Relaxed structures: P-3m1 La2O3(01-11) on I41/amd YPO4(100)

3 cells of La2O3(01-11) on 2 of YPO4(100), with [1-101] along [01-1]; the film is strained by +2.3% and −1.5% in the plane and −1.0% along its normal. The learned potential PET-MAD placed the film on the substrate, for up to three pairs of terminations. DFT then relaxed up to 6 Å on each side of the interface, with the rest of the substrate held and the rest of the film rigid, and the same atoms of each slab alone.

The interface (42 La, 159 O, 24 P and 24 Y atoms), relaxed in r2SCAN+rVV10:
249
Lattice="6.0219 6.8611 0 -6.0219 6.8611 0 0 0 53.76" pbc="T T F"
O -0.992 3.429 6.851
O -0.516 6.861 6.85
O 5.505 6.861 6.85
O -0.992 10.29 6.851
O 1.023 2.244 7.961
P 0.017 3.43 7.971
O 1.021 4.618 7.957
O -2.529 5.674 7.959
O 3.493 5.674 7.959
P -1.525 6.861 7.972
P 4.497 6.861 7.972
O -2.53 8.047 7.961
O 3.492 8.047 7.961
O 1.023 9.105 7.961
P 0.017 10.291 7.971
O 1.021 11.479 7.957
Y -2.919 3.431 8.094
Y -4.612 6.861 8.092
Y 1.41 6.861 8.092
Y -2.919 10.292 8.094
O -0.873 3.432 9.26
O -0.633 6.86 9.26
O 5.389 6.86 9.26
O -0.873 10.293 9.26
O 2.481 3.433 10.278
O -3.989 6.859 10.278
O 2.033 6.859 10.278
O 2.481 10.294 10.278
O 0.559 2.226 11.48
Y -1.488 3.431 11.474
P 1.514 3.431 11.479
O 0.558 4.636 11.482
O -2.064 5.656 11.481
O 3.958 5.656 11.481
P -3.02 6.861 11.478
Y -0.018 6.862 11.475
P 3.001 6.861 11.478
Y 6.004 6.862 11.475
O -2.066 8.067 11.48
O 3.956 8.067 11.48
O 0.559 9.087 11.48
Y -1.488 10.293 11.474
P 1.514 10.292 11.479
O 0.558 11.497 11.482
O 2.462 3.431 12.689
O -3.968 6.861 12.689
O 2.054 6.861 12.689
O 2.462 10.292 12.689
O -0.957 3.43 13.712
O -0.549 6.861 13.712
O 5.473 6.861 13.712
O -0.957 10.292 13.712
O 0.956 2.227 14.916
Y -3.011 3.431 14.916
P 0 3.431 14.916
Y 3.011 3.431 14.916
O 0.956 4.634 14.916
O -2.462 5.658 14.916
O 3.56 5.658 14.916
Y -4.516 6.861 14.916
P -1.506 6.861 14.916
Y 1.505 6.861 14.916
P 4.516 6.861 14.916
O -2.462 8.065 14.916
O 3.56 8.065 14.916
O 0.956 9.088 14.916
P 0 10.292 14.916
O 0.956 11.495 14.916
O -0.957 3.43 16.119
O -0.549 6.861 16.119
O 5.473 6.861 16.119
O -0.957 10.292 16.119
O 2.462 3.431 17.143
O -3.968 6.861 17.143
O 2.054 6.861 17.143
O 2.462 10.292 17.143
Y 0 0 18.346
O 0.549 2.227 18.346
Y -1.506 3.43 18.346
P 1.506 3.431 18.346
O 0.549 4.634 18.346
O -2.054 5.658 18.346
O 3.967 5.658 18.346
P -3.011 6.861 18.346
Y 0 6.861 18.346
P 3.011 6.861 18.346
O -2.054 8.065 18.346
O 3.967 8.065 18.346
O 0.549 9.088 18.346
Y -1.506 10.292 18.346
P 1.505 10.292 18.346
O 0.549 11.495 18.346
O 2.462 3.431 19.55
O -3.968 6.861 19.55
O 2.054 6.861 19.55
O 2.462 10.292 19.55
O -0.957 3.43 20.573
O -0.549 6.861 20.573
O 5.473 6.861 20.573
O -0.957 10.292 20.573
O 0.96 2.229 21.792
Y -3.005 3.428 21.769
P 0 3.434 21.782
O 0.966 4.633 21.774
O -2.475 5.657 21.776
O 3.558 5.654 21.767
Y -4.532 6.859 21.786
P -1.506 6.855 21.782
Y 1.507 6.858 21.775
P 4.519 6.86 21.789
O -2.465 8.062 21.794
O 3.557 8.065 21.778
O 0.961 9.087 21.786
Y -3.005 10.293 21.777
P 0.002 10.293 21.778
O 0.965 11.493 21.774
O -0.957 3.448 22.987
O -0.547 6.831 22.985
O 5.463 6.858 23.001
O -0.958 10.3 22.977
O 2.462 3.462 24.042
O 2.099 6.8 23.984
O -3.986 6.864 24.034
O 2.489 10.321 24.013
O -2.011 8.077 25.097
O 0.559 9.071 25.128
O 0.52 2.249 25.176
Y -1.516 3.406 25.235
P 1.48 3.445 25.213
O 0.525 4.657 25.239
P 3.01 6.84 25.216
P -2.988 6.905 25.185
Y -0.003 6.874 25.247
O 3.937 8.069 25.229
Y -1.497 10.265 25.226
P 1.481 10.299 25.168
O 0.549 11.517 25.183
Y 0.028 0.048 25.343
O -2.089 5.647 25.273
O 4.001 5.65 25.337
O 2.039 6.796 26.399
O 2.336 3.45 26.498
O -3.818 6.988 26.482
O 2.332 10.245 26.452
O -0.948 10.141 27.32
O -1.04 3.771 27.448
O 5.578 7.07 27.436
O -0.505 6.823 27.485
La -2.821 5.189 28.003
La 0.924 5.074 28.169
La 4.383 5.302 28.239
La 0.792 8.782 28.427
La -3.094 8.808 28.704
La -1.399 1.862 28.857
O 2.687 7.205 28.916
O 2.612 10.241 29.337
O 2.756 4.108 29.414
O 0.757 2.137 29.639
O -3.179 6.5 29.819
O -1.053 8.914 29.821
O 0.51 5.566 30.362
O 4.981 5.7 30.42
La 2.689 6.712 31.227
La -5.191 6.89 31.21
La -1.199 6.908 31.26
O -1.445 1.699 31.443
La 0.829 3.539 31.642
O 0.962 8.472 31.664
La -1.283 10.46 31.664
O -3.248 8.677 31.756
La 2.75 10.289 31.787
O -1.331 4.642 32.334
O 0.852 11.553 32.311
O 2.759 4.661 32.4
O -5.248 7.295 33.513
O -1.234 7.295 33.513
O 2.781 7.295 33.513
La -1.233 1.523 34.145
La -3.24 8.384 34.145
La 0.774 8.384 34.145
O 0.773 3.356 34.427
O -1.234 10.217 34.427
O 2.781 10.217 34.427
La -1.233 5.19 34.709
La 2.781 5.19 34.709
La 0.774 12.051 34.709
O -3.241 6.279 35.342
O 0.774 6.279 35.342
O 4.788 6.279 35.342
O -1.234 2.068 36.45
O -3.241 8.929 36.45
O 0.774 8.929 36.45
La 0.774 3.157 37.082
La -1.233 10.018 37.082
La 2.781 10.018 37.082
O -1.234 4.99 37.364
O 2.781 4.991 37.364
O 0.773 11.852 37.364
La -3.24 6.824 37.646
La 0.774 6.824 37.646
La 4.789 6.824 37.646
O 0.774 1.052 38.279
O -1.234 7.913 38.279
O 2.781 7.913 38.279
O -3.241 3.702 39.387
O 0.774 3.702 39.387
O -1.234 10.563 39.387
La -1.233 4.791 40.019
La 2.781 4.791 40.019
La 0.774 11.652 40.019
O -3.241 6.625 40.301
O 0.773 6.625 40.301
O 4.788 6.625 40.301
La 0.774 1.598 40.583
La -1.233 8.459 40.583
La 2.781 8.459 40.583
O -1.234 2.686 41.216
O -3.241 9.547 41.216
O 0.774 9.547 41.216
O -1.232 5.355 42.303
O 2.783 5.355 42.303
O 0.776 12.216 42.303
La -3.24 6.444 42.915
La 0.775 6.444 42.915
La 4.789 6.444 42.915
O 0.771 1.397 43.304
O -1.237 8.258 43.304
O 2.778 8.258 43.304
La -1.234 3.253 43.541
La 2.781 3.253 43.541
La 0.774 10.114 43.541
O -3.24 4.382 44.135
O 0.775 4.382 44.135
O -1.232 11.243 44.135
O -3.242 6.943 45.199
O 0.773 6.943 45.199
O 4.787 6.943 45.199
La 0.771 1.159 45.817
La -1.237 8.02 45.817
La 2.778 8.02 45.817
O -1.227 2.939 45.978
O -3.234 9.8 45.978
O 0.781 9.8 45.978
La -3.248 4.901 46.404
La 0.767 4.901 46.404
La -1.24 11.762 46.404
O -5.251 6.009 46.956
O -1.236 6.009 46.956
O 2.778 6.009 46.956

The strained slab of P-3m1 La2O3(01-11) alone (42 La and 63 O atoms), relaxed in r2SCAN+rVV10:
105
Lattice="6.0219 6.8611 0 -6.0219 6.8611 0 0 0 33.6" pbc="T T F"
O -1.233 3.878 7.169
O 2.782 3.878 7.169
O 0.775 10.739 7.169
La -3.238 4.97 7.742
La 0.776 4.97 7.742
La -1.231 11.831 7.742
O -5.256 6.947 8.157
O -1.241 6.947 8.157
O 2.773 6.947 8.157
La -1.232 1.851 8.312
La -3.24 8.712 8.312
La 0.775 8.712 8.312
O 0.774 2.933 8.939
O -1.233 9.794 8.939
O 2.781 9.794 8.939
O -3.243 5.525 10.005
O 0.772 5.525 10.005
O 4.787 5.525 10.005
La -5.25 6.643 10.616
La -1.235 6.644 10.616
La 2.78 6.644 10.616
O -1.233 1.643 10.841
O -3.24 8.504 10.841
O 0.774 8.504 10.841
La 0.773 3.458 11.228
La -1.234 10.319 11.228
La 2.781 10.319 11.228
O -1.234 4.541 11.864
O 2.78 4.541 11.864
O 0.773 11.402 11.864
O -5.247 7.237 12.95
O -1.233 7.237 12.95
O 2.782 7.237 12.95
La -1.232 1.465 13.583
La -3.24 8.326 13.583
La 0.775 8.326 13.583
O 0.774 3.299 13.865
O -1.233 10.16 13.865
O 2.781 10.16 13.865
La -1.232 5.133 14.147
La 2.782 5.133 14.147
La 0.775 11.994 14.147
O -3.24 6.221 14.779
O 0.774 6.221 14.779
O 4.789 6.221 14.779
O -1.233 2.01 15.887
O -3.24 8.872 15.887
O 0.774 8.872 15.887
La 0.775 3.1 16.52
La -1.232 9.961 16.52
La 2.782 9.961 16.52
O -1.233 4.933 16.802
O 2.781 4.933 16.802
O 0.774 11.794 16.802
La -3.24 6.767 17.084
La 0.775 6.767 17.084
La 4.79 6.767 17.084
O 0.774 0.995 17.716
O -1.233 7.856 17.716
O 2.782 7.856 17.716
O 0.774 3.645 18.824
O -1.233 10.506 18.824
O 2.782 10.506 18.824
La -1.232 4.734 19.457
La 2.782 4.734 19.457
La 0.775 11.595 19.457
O -3.24 6.567 19.738
O 0.774 6.567 19.738
O 4.789 6.568 19.738
La 0.775 1.54 20.02
La -1.232 8.401 20.02
La 2.782 8.401 20.02
O -1.233 2.629 20.653
O -3.24 9.49 20.653
O 0.774 9.49 20.653
O -1.231 5.297 21.741
O 2.784 5.297 21.741
O 0.776 12.158 21.741
La -3.239 6.386 22.353
La 0.775 6.386 22.353
La 4.79 6.386 22.353
O 0.771 1.339 22.741
O -1.236 8.2 22.741
O 2.779 8.2 22.741
La -1.233 3.196 22.979
La 2.782 3.196 22.979
La 0.774 10.057 22.979
O -3.239 4.324 23.573
O 0.776 4.324 23.573
O -1.232 11.185 23.573
O -3.241 6.886 24.637
O 0.773 6.886 24.637
O 4.788 6.886 24.637
La 0.771 1.102 25.255
La -1.236 7.963 25.255
La 2.779 7.963 25.255
O -1.226 2.881 25.415
O -3.233 9.742 25.415
O 0.781 9.742 25.415
La -3.247 4.843 25.841
La 0.768 4.843 25.841
La -1.24 11.704 25.841
O -1.235 5.951 26.394
O 2.779 5.951 26.394
O 0.772 12.812 26.394
